Relaxed crystal structures

KNaWO2F4 (P4/nmm), relaxed in r2SCAN:
{"group": "P4/nmm", "origin": 2, "cell": {"a": 5.966, "c": 8.294}, "sites": [["K", "2a", 0.75, 0.25, 0], ["Na", "2c", 0.25, 0.25, 0.2729], ["W", "2c", 0.25, 0.25, 0.7564], ["O", "2c", 0.25, 0.25, 0.5437], ["O", "2c", 0.25, 0.25, 0.979], ["F", "8j", 0.0216, 0.0216, 0.7649]]}

KNaSiF6 (P4/nmm), relaxed in r2SCAN:
{"group": "P4/nmm", "origin": 2, "cell": {"a": 5.494, "c": 8.563}, "sites": [["K", "2a", 0.75, 0.25, 0], ["Na", "2c", 0.25, 0.25, 0.314], ["Si", "2c", 0.25, 0.25, 0.7614], ["F", "2c", 0.25, 0.25, 0.5685], ["F", "2c", 0.25, 0.25, 0.9648], ["F", "8j", 0.0314, 0.0314, 0.7696]]}

CsNaSiF6 (P4/nmm), relaxed in r2SCAN:
{"group": "P4/nmm", "origin": 2, "cell": {"a": 5.598, "c": 9.612}, "sites": [["Cs", "2a", 0.75, 0.25, 0], ["Na", "2c", 0.25, 0.25, 0.3378], ["Si", "2c", 0.25, 0.25, 0.7354], ["F", "2c", 0.25, 0.25, 0.5635], ["F", "2c", 0.25, 0.25, 0.9171], ["F", "8j", 0.0349, 0.0349, 0.7431]]}

RbNaSiF6 (P42/mmc), relaxed in r2SCAN:
{"group": "P4_2/mmc", "cell": {"a": 5.67, "c": 8.249}, "sites": [["Rb", "2e", 0, 0, 0.25], ["Si", "2c", 0, 0.5, 0], ["Na", "2d", 0, 0.5, 0.5], ["F", "4i", 0, 0.5, 0.2064], ["F", "8q", 0.2097, 0.2854, 0]]}

KNaSiF6 (P42/mmc), relaxed in r2SCAN:
{"group": "P4_2/mmc", "cell": {"a": 5.58, "c": 8.016}, "sites": [["K", "2e", 0, 0, 0.25], ["Si", "2c", 0, 0.5, 0], ["Na", "2d", 0, 0.5, 0.5], ["F", "4i", 0, 0.5, 0.2119], ["F", "8q", 0.2112, 0.2811, 0]]}

NaBF4 (I-4), relaxed in r2SCAN:
{"group": "I-4", "cell": {"a": 5.772, "c": 7.86}, "sites": [["B", "2a", 0, 0, 0], ["Na", "2c", 0, 0.5, 0.25], ["F", "8g", 0.0689, 0.1859, 0.1026]]}

NaBF4 (P-43m), relaxed in r2SCAN:
{"group": "P-43m", "cell": {"a": 4.18}, "sites": [["Na", "1a", 0, 0, 0], ["B", "1b", 0.5, 0.5, 0.5], ["F", "4e", 0.3066, 0.3066, 0.3066]]}

NaBF4 (I-4), relaxed in r2SCAN:
{"group": "I-4", "cell": {"a": 5.748, "c": 4.445}, "sites": [["B", "2a", 0, 0, 0], ["Na", "2c", 0, 0.5, 0.25], ["F", "8g", 0.149, 0.1336, 0.18]]}

NaBaAlF6 (P42/mmc), relaxed in r2SCAN:
{"group": "P4_2/mmc", "cell": {"a": 5.67, "c": 8.267}, "sites": [["Ba", "2e", 0, 0, 0.25], ["Al", "2c", 0, 0.5, 0], ["Na", "2d", 0, 0.5, 0.5], ["F", "4i", 0, 0.5, 0.2199], ["F", "8q", 0.2131, 0.2607, 0]]}
